Relaxed structures from a DFT study of Al on Si's site next to interstitial Li in Si (Fd-3m)

They can include metastable forms, forms that only their symmetry keeps from distorting, and reference structures, such as a clean host or a free molecule. Many lattices were held, and may come from another functional. Learned potentials proposed many of the starting structures, and made any amorphous part.

A supercell with the defect (1 Al, 1 Li and 215 Si atoms), relaxed in r2SCAN:
217
Lattice="16.3327 0 0 0 0 16.3327 0 -16.3327 0" pbc="T T T"
Si 0.68 -15.652 0.683
Si 6.126 -15.653 0.68
Si 11.56 -15.656 0.69
Si 3.402 -12.93 0.683
Si 8.85 -12.93 0.685
Si 14.29 -12.93 0.686
Si 0.68 -10.207 0.686
Si 6.13 -10.206 0.686
Si 11.568 -10.207 0.681
Si 3.407 -7.477 0.689
Si 8.847 -7.485 0.681
Si 14.291 -7.485 0.681
Si 0.681 -4.766 0.684
Si 6.127 -4.763 0.679
Si 11.569 -4.764 0.681
Si 3.404 -2.043 0.68
Si 8.846 -2.044 0.679
Si 14.289 -2.047 0.686
Si 4.765 -14.292 2.042
Si 10.208 -14.291 2.042
Si 15.653 -14.291 2.044
Si 2.042 -11.569 2.044
Si 7.487 -11.569 2.044
Si 12.929 -11.566 2.043
Si 4.766 -8.847 2.043
Si 10.207 -8.846 2.042
Si 15.65 -8.845 2.043
Si 2.041 -6.124 2.041
Si 7.486 -6.125 2.041
Si 12.93 -6.124 2.042
Si 4.766 -3.403 2.039
Si 10.209 -3.403 2.041
Si 15.653 -3.404 2.044
Si 2.044 -0.681 2.041
Si 7.488 -0.682 2.039
Si 12.931 -0.682 2.043
Si 3.404 -15.654 3.403
Si 8.855 -15.655 3.395
Si 14.291 -15.654 3.404
Si 0.681 -12.931 3.405
Si 6.125 -12.931 3.403
Si 11.565 -12.93 3.4
Si 3.404 -10.208 3.404
Si 8.846 -10.208 3.403
Si 14.29 -10.207 3.403
Si 0.68 -7.482 3.399
Si 6.127 -7.487 3.403
Si 11.568 -7.485 3.402
Si 3.406 -4.772 3.394
Si 8.847 -4.764 3.402
Si 14.291 -4.763 3.403
Si 0.68 -2.042 3.403
Si 6.127 -2.044 3.4
Si 11.57 -2.044 3.403
Si 7.502 -14.292 4.747
Si 2.043 -3.419 4.746
Si 2.043 -14.292 4.765
Si 12.922 -14.291 4.755
Si 4.761 -11.572 4.767
Si 10.205 -11.569 4.762
Si 15.652 -11.568 4.762
Si 2.042 -8.838 4.755
Si 7.485 -8.849 4.764
Si 12.93 -8.846 4.762
Si 4.766 -6.127 4.762
Si 10.208 -6.125 4.763
Si 15.653 -6.122 4.762
Si 7.487 -3.403 4.762
Si 12.933 -3.402 4.764
Si 4.768 -0.684 4.759
Si 10.21 -0.682 4.762
Si 15.656 -0.677 4.767
Si 6.151 -15.653 6.099
Si 11.569 -15.653 6.124
Si 0.684 -15.65 6.131
Si 3.4 -12.934 6.132
Si 8.846 -12.931 6.125
Si 14.282 -12.935 6.111
Si 0.686 -10.199 6.111
Si 6.123 -10.21 6.126
Si 11.564 -10.206 6.119
Si 3.404 -7.486 6.124
Si 8.846 -7.487 6.123
Si 14.289 -7.481 6.119
Si 0.68 -4.763 6.124
Si 6.127 -4.767 6.122
Si 11.57 -4.763 6.123
Si 3.404 -2.068 6.098
Si 8.85 -2.044 6.123
Si 14.293 -2.041 6.126
Si 4.797 -14.302 7.452
Si 10.208 -14.292 7.484
Si 15.641 -14.279 7.478
Si 2.03 -11.557 7.478
Si 7.482 -11.572 7.489
Si 12.92 -11.573 7.473
Si 4.763 -8.848 7.486
Si 10.206 -8.847 7.484
Si 15.658 -8.837 7.473
Si 2.044 -6.123 7.484
Si 7.488 -6.127 7.484
Si 12.931 -6.122 7.484
Si 4.768 -3.407 7.481
Si 10.21 -3.403 7.484
Si 15.656 -3.398 7.489
Si 2.054 -0.715 7.451
Si 7.49 -0.684 7.481
Si 12.932 -0.679 7.486
Si 3.502 -15.753 8.748
Si 8.846 -15.654 8.846
Si 14.297 -15.654 8.845
Si 0.65 -12.9 8.821
Si 6.118 -12.934 8.85
Si 11.566 -12.93 8.847
Si 3.404 -10.214 8.845
Si 8.845 -10.208 8.845
Si 14.244 -10.16 8.817
Si 0.68 -7.483 8.847
Si 6.126 -7.486 8.846
Si 11.56 -7.477 8.843
Si 3.404 -4.763 8.845
Si 8.855 -4.772 8.844
Si 14.291 -4.763 8.845
Si 6.152 -2.069 8.846
Si 0.684 -2.035 8.849
Si 11.569 -2.043 8.846
Al 2.134 -14.38 10.116
Si 7.485 -14.292 10.206
Si 12.93 -14.297 10.201
Si 4.771 -11.557 10.22
Si 10.205 -11.569 10.207
Si 15.596 -11.511 10.155
Si 2.048 -8.845 10.201
Si 7.495 -8.838 10.207
Si 12.911 -8.826 10.213
Si 4.766 -6.123 10.205
Si 10.209 -6.124 10.208
Si 15.653 -6.121 10.207
Si 2.044 -3.4 10.206
Si 7.503 -3.419 10.206
Si 12.923 -3.41 10.207
Si 4.799 -0.715 10.196
Si 10.208 -0.681 10.206
Si 15.642 -0.687 10.219
Li 0.724 -12.972 11.525
Si 0.651 -15.677 11.598
Si 11.566 -15.652 11.569
Si 6.118 -15.65 11.566
Si 3.429 -12.9 11.6
Si 8.844 -12.931 11.568
Si 14.277 -12.929 11.571
Si 0.679 -10.193 11.57
Si 6.138 -10.199 11.564
Si 11.563 -10.207 11.569
Si 3.403 -7.483 11.569
Si 8.85 -7.482 11.569
Si 14.29 -7.48 11.569
Si 0.682 -4.761 11.568
Si 6.125 -4.763 11.569
Si 11.565 -4.766 11.569
Si 14.283 -2.054 11.564
Si 3.4 -2.035 11.566
Si 8.846 -2.042 11.569
Si 4.772 -14.278 12.942
Si 10.205 -14.291 12.929
Si 7.487 -11.567 12.93
Si 12.926 -11.563 12.935
Si 4.776 -8.837 12.924
Si 10.207 -8.845 12.932
Si 15.647 -8.842 12.935
Si 2.043 -6.121 12.929
Si 7.488 -6.122 12.929
Si 12.929 -6.122 12.932
Si 4.761 -3.398 12.926
Si 10.206 -3.404 12.929
Si 15.652 -3.403 12.93
Si 2.03 -0.687 12.94
Si 7.482 -0.677 12.926
Si 12.921 -0.692 12.924
Si 15.594 -14.345 12.988
Si 2.095 -11.511 12.987
Si 3.404 -15.654 14.285
Si 8.846 -15.654 14.291
Si 14.243 -15.683 14.339
Si 0.679 -12.929 14.305
Si 6.138 -12.935 14.3
Si 11.563 -12.93 14.292
Si 3.432 -10.16 14.338
Si 8.846 -10.207 14.292
Si 14.288 -10.205 14.295
Si 0.681 -7.48 14.292
Si 6.13 -7.481 14.293
Si 11.568 -7.485 14.291
Si 3.404 -4.762 14.291
Si 8.846 -4.763 14.291
Si 14.291 -4.763 14.291
Si 0.686 -2.054 14.299
Si 6.124 -2.041 14.289
Si 11.564 -2.047 14.293
Si 7.485 -3.402 15.65
Si 2.048 -14.297 15.652
Si 7.495 -14.291 15.66
Si 12.91 -14.286 15.672
Si 4.776 -11.573 15.662
Si 10.207 -11.566 15.653
Si 15.647 -11.564 15.656
Si 2.037 -8.826 15.672
Si 7.488 -8.846 15.652
Si 12.927 -8.843 15.655
Si 4.766 -6.122 15.651
Si 10.208 -6.124 15.652
Si 15.651 -6.122 15.653
Si 2.043 -3.41 15.659
Si 12.93 -3.404 15.652
Si 4.763 -0.679 15.651
Si 10.206 -0.682 15.651
Si 15.658 -0.692 15.662

A supercell with the defect (1 Li and 216 Si atoms, charge +1), relaxed in r2SCAN:
217
Lattice="16.3327 0 0 0 0 16.3327 0 -16.3327 0" pbc="T T T"
Si 6.125 -15.651 0.681
Si 0.718 -15.616 0.717
Si 11.564 -15.648 0.685
Si 3.409 -12.925 0.683
Si 8.845 -12.929 0.681
Si 14.292 -12.926 0.68
Si 0.682 -10.208 0.681
Si 6.125 -10.208 0.682
Si 11.567 -10.209 0.682
Si 3.404 -7.488 0.681
Si 8.84 -7.493 0.685
Si 14.29 -7.492 0.682
Si 0.684 -4.769 0.686
Si 6.124 -4.765 0.682
Si 11.529 -4.805 0.722
Si 3.407 -2.041 0.681
Si 8.841 -2.043 0.681
Si 14.29 -2.045 0.702
Si 4.766 -14.289 2.042
Si 10.204 -14.287 2.044
Si 2.043 -11.567 2.042
Si 7.485 -11.568 2.042
Si 12.929 -11.568 2.042
Si 4.765 -8.848 2.042
Si 10.207 -8.85 2.043
Si 15.654 -8.849 2.043
Si 2.046 -6.129 2.045
Si 7.483 -6.126 2.043
Si 4.765 -3.404 2.043
Si 15.66 -3.412 2.049
Si 7.485 -0.679 2.042
Si 12.923 -0.674 2.046
Si 15.647 -14.28 2.052
Si 12.936 -6.139 2.055
Si 10.195 -3.397 2.055
Si 2.054 -0.687 2.054
Si 8.846 -15.652 3.403
Si 14.292 -15.653 3.407
Si 3.409 -15.649 3.408
Si 0.684 -12.925 3.408
Si 6.125 -12.929 3.404
Si 11.569 -12.93 3.404
Si 3.403 -10.208 3.404
Si 8.845 -10.209 3.404
Si 14.291 -10.21 3.403
Si 0.68 -7.488 3.404
Si 6.123 -7.488 3.404
Si 11.565 -7.494 3.41
Si 3.403 -4.765 3.404
Si 8.84 -4.769 3.41
Si 14.289 -4.766 3.409
Si 0.681 -2.042 3.408
Si 6.125 -2.042 3.403
Si 11.569 -2.044 3.407
Si 2.044 -14.29 4.765
Si 7.486 -14.29 4.763
Si 12.93 -14.29 4.764
Si 4.765 -11.568 4.763
Si 10.208 -11.569 4.764
Si 15.653 -11.567 4.765
Si 12.931 -8.85 4.766
Si 2.043 -8.847 4.764
Si 7.486 -8.847 4.764
Si 4.764 -6.125 4.764
Si 10.207 -6.127 4.766
Si 15.654 -6.127 4.765
Si 2.044 -3.404 4.765
Si 7.484 -3.402 4.766
Si 12.93 -3.403 4.767
Si 4.767 -0.68 4.765
Si 10.207 -0.679 4.764
Si 15.654 -0.68 4.766
Si 0.682 -15.651 6.125
Si 6.125 -15.651 6.124
Si 11.568 -15.652 6.124
Si 3.404 -12.929 6.125
Si 8.846 -12.929 6.124
Si 14.291 -12.93 6.124
Si 0.681 -10.208 6.124
Si 6.124 -10.208 6.125
Si 11.567 -10.209 6.125
Si 3.403 -7.487 6.124
Si 8.845 -7.488 6.126
Si 14.29 -7.487 6.125
Si 0.682 -4.765 6.125
Si 6.125 -4.765 6.125
Si 11.567 -4.766 6.126
Si 3.404 -2.042 6.125
Si 8.847 -2.042 6.125
Si 14.291 -2.042 6.125
Si 4.765 -14.29 7.484
Si 10.208 -14.29 7.483
Si 15.655 -14.289 7.483
Si 2.043 -11.568 7.484
Si 7.486 -11.568 7.485
Si 12.932 -11.566 7.482
Si 4.765 -8.847 7.485
Si 10.208 -8.847 7.485
Si 15.653 -8.848 7.483
Si 2.043 -6.125 7.484
Si 7.486 -6.125 7.485
Si 12.929 -6.126 7.485
Si 4.767 -3.402 7.483
Si 10.207 -3.404 7.485
Si 15.654 -3.402 7.483
Si 2.045 -0.678 7.483
Si 7.485 -0.68 7.482
Si 12.93 -0.679 7.483
Si 3.404 -15.651 8.845
Si 14.291 -15.651 8.841
Si 8.841 -15.649 8.841
Si 0.681 -12.928 8.845
Si 6.124 -12.929 8.845
Si 11.565 -12.923 8.84
Si 3.404 -10.209 8.846
Si 8.846 -10.207 8.846
Si 14.291 -10.206 8.846
Si 0.684 -7.491 8.841
Si 6.126 -7.487 8.846
Si 11.569 -7.486 8.846
Si 3.409 -4.767 8.841
Si 8.846 -4.764 8.846
Si 14.292 -4.763 8.843
Si 0.682 -2.041 8.842
Si 6.125 -2.042 8.846
Si 11.569 -2.04 8.842
Si 2.046 -14.286 10.202
Si 7.484 -14.29 10.206
Si 12.937 -14.277 10.194
Si 4.765 -11.568 10.206
Si 10.207 -11.565 10.206
Si 15.655 -11.565 10.204
Si 2.044 -8.848 10.206
Si 7.486 -8.847 10.207
Si 12.93 -8.846 10.206
Si 4.767 -6.126 10.206
Si 10.205 -6.127 10.204
Si 15.647 -6.136 10.196
Si 2.055 -3.396 10.195
Si 7.485 -3.404 10.206
Si 12.924 -3.408 10.203
Si 4.766 -0.679 10.205
Si 10.196 -0.685 10.195
Si 15.661 -0.671 10.201
Si 11.531 -15.612 11.53
Si 0.72 -4.801 11.532
Si 14.292 -2.038 11.549
Si 6.124 -15.651 11.567
Si 0.685 -15.647 11.565
Si 3.403 -12.929 11.568
Si 8.84 -12.924 11.565
Si 14.29 -12.923 11.567
Si 0.682 -10.208 11.567
Si 6.125 -10.209 11.568
Si 11.568 -10.206 11.568
Si 3.41 -7.492 11.566
Si 8.846 -7.487 11.569
Si 14.292 -7.489 11.57
Si 6.125 -4.765 11.568
Si 11.565 -4.767 11.565
Si 3.408 -2.042 11.569
Si 8.842 -2.041 11.569
Si 4.765 -14.29 12.928
Si 10.195 -14.278 12.935
Si 15.659 -14.284 12.921
Si 2.044 -11.567 12.927
Si 7.484 -11.566 12.93
Si 12.93 -11.565 12.928
Si 4.767 -8.849 12.93
Si 10.207 -8.847 12.929
Si 15.653 -8.849 12.929
Si 2.055 -6.137 12.936
Si 7.485 -6.126 12.928
Si 12.924 -6.128 12.924
Si 4.767 -3.403 12.929
Si 10.202 -3.409 12.923
Si 15.7 -3.447 12.882
Si 2.046 -0.673 12.922
Si 7.483 -0.68 12.929
Si 12.882 -0.63 12.883
Si 3.407 -15.653 14.291
Si 8.841 -15.652 14.29
Si 14.29 -15.63 14.29
Si 0.68 -12.925 14.291
Si 6.124 -12.93 14.291
Si 11.568 -12.924 14.29
Si 3.403 -10.208 14.291
Si 8.846 -10.208 14.291
Si 14.291 -10.208 14.291
Si 0.681 -7.491 14.291
Si 6.125 -7.487 14.291
Si 11.569 -7.49 14.292
Si 3.408 -4.765 14.29
Si 8.842 -4.764 14.292
Si 14.292 -4.782 14.293
Si 0.701 -2.042 14.293
Si 6.125 -2.042 14.291
Si 11.548 -2.041 14.292
Li 14.29 -2.044 14.291
Si 2.054 -14.278 15.645
Si 10.195 -6.137 15.646
Si 7.484 -14.289 15.653
Si 12.922 -14.285 15.659
Si 4.766 -11.566 15.651
Si 10.206 -11.567 15.653
Si 15.653 -11.566 15.651
Si 2.044 -8.848 15.653
Si 7.484 -8.849 15.652
Si 12.93 -8.85 15.652
Si 4.766 -6.127 15.653
Si 15.66 -6.131 15.66
Si 12.879 -3.451 15.702
Si 2.048 -3.411 15.66
Si 7.483 -3.403 15.652
Si 4.767 -0.68 15.652
Si 10.201 -0.673 15.659
Si 15.697 -0.633 15.699
